Relaxed structures: Fm-3m Al(111) on I4/mmm Na2HgO2(001)

5 cells of Al(111) on 3 of Na2HgO2(001), with [1-21] along [1-10]; the film is strained by +1.0% and −2.8% in the plane and +1.0% along its normal. The learned potential PET-MAD placed the film on the substrate, for up to three pairs of terminations. DFT then relaxed up to 6 Å on each side of the interface, with the rest of the substrate held and the rest of the film rigid, and the same atoms of each slab alone.

The interface (Al30Hg9Na18O18), relaxed in r2SCAN+rVV10:
75
Lattice="3.349 3.349 0 -6.698 3.349 0 0 0 46.08" pbc="T T F"
Na -1.667 1.675 6.701
Na -5.016 5.024 6.701
Na -1.667 5.024 6.701
O -6.688 3.348 7.021
O -3.339 3.348 7.021
O 0.01 3.348 7.021
Hg -6.691 3.352 9.013
Hg -3.342 3.352 9.013
Hg 0.007 3.352 9.013
O -3.351 3.348 10.995
O -0.002 3.348 10.995
O 3.347 3.348 10.995
Na -1.675 1.675 11.357
Na 1.675 1.675 11.357
Na -1.674 5.024 11.357
Na 0 0 13.282
Na -3.349 3.349 13.282
Na 0 3.349 13.282
O -1.675 1.675 13.653
O 1.675 1.675 13.653
O -1.674 5.024 13.653
Hg -1.675 1.675 15.648
Hg 1.675 1.675 15.648
Hg -1.674 5.024 15.648
O -1.675 1.675 17.642
O 1.675 1.675 17.642
O -1.674 5.024 17.642
Na 0 0 18.013
Na -3.349 3.349 18.013
Na 0 3.349 18.013
Na -1.707 1.716 19.992
Na -4.997 5.009 19.964
Na -1.687 5.049 19.968
O -0.034 0.043 20.242
O -3.365 3.378 20.294
O 0.022 3.337 20.597
Hg -0.009 0.045 22.196
Hg -3.213 3.26 22.403
Hg -0.134 3.517 22.586
O 0.004 0.062 24.194
Na -1.74 5.238 24.568
Na -1.575 1.624 24.654
Na 1.64 1.779 24.661
O -0.079 3.453 24.804
Al -0.236 3.643 26.582
O -0.791 5.414 26.716
Al -1.005 1.092 27.743
Al -2.946 3.086 27.682
Al -2.348 5.751 27.698
Al 1.63 1.804 27.8
Al -2.632 1.573 29.975
Al 0.037 2.274 30.01
Al 2.722 2.901 30.047
Al -4.609 3.558 29.998
Al -1.941 4.243 30.024
Al 0.469 0.679 32.371
Al -1.54 2.688 32.371
Al 1.139 3.358 32.371
Al -3.55 4.698 32.371
Al -0.87 5.367 32.371
Al -1.094 1.125 34.69
Al 1.586 1.795 34.69
Al -3.103 3.135 34.69
Al -0.424 3.804 34.69
Al -2.433 5.814 34.69
Al -2.636 1.588 37.002
Al 0.043 2.258 37.002
Al 2.723 2.927 37.002
Al -4.645 3.597 37.002
Al -1.966 4.267 37.002
Al 0.496 0.71 39.335
Al -1.513 2.72 39.335
Al 1.166 3.389 39.335
Al -3.523 4.729 39.335
Al -0.844 5.399 39.335

The strained slab of Fm-3m Al(111) alone (Al30), relaxed in r2SCAN+rVV10:
30
Lattice="3.349 3.349 0 -6.698 3.349 0 0 0 25.6" pbc="T T F"
Al -1.165 1.1 6.947
Al 1.514 1.77 6.947
Al -3.175 3.109 6.947
Al -0.495 3.779 6.947
Al -2.505 5.789 6.947
Al -2.738 1.58 9.262
Al -0.059 2.249 9.262
Al 2.62 2.919 9.262
Al -4.747 3.589 9.262
Al -2.068 4.259 9.262
Al 0.397 0.709 11.639
Al -1.612 2.718 11.639
Al 1.067 3.388 11.639
Al -3.621 4.727 11.639
Al -0.942 5.397 11.639
Al -1.165 1.155 13.958
Al 1.514 1.825 13.958
Al -3.175 3.164 13.958
Al -0.496 3.834 13.958
Al -2.505 5.844 13.958
Al -2.708 1.618 16.27
Al -0.028 2.287 16.27
Al 2.651 2.957 16.27
Al -4.717 3.627 16.27
Al -2.038 4.297 16.27
Al 0.424 0.74 18.603
Al -1.585 2.749 18.603
Al 1.094 3.419 18.603
Al -3.595 4.759 18.603
Al -0.915 5.429 18.603
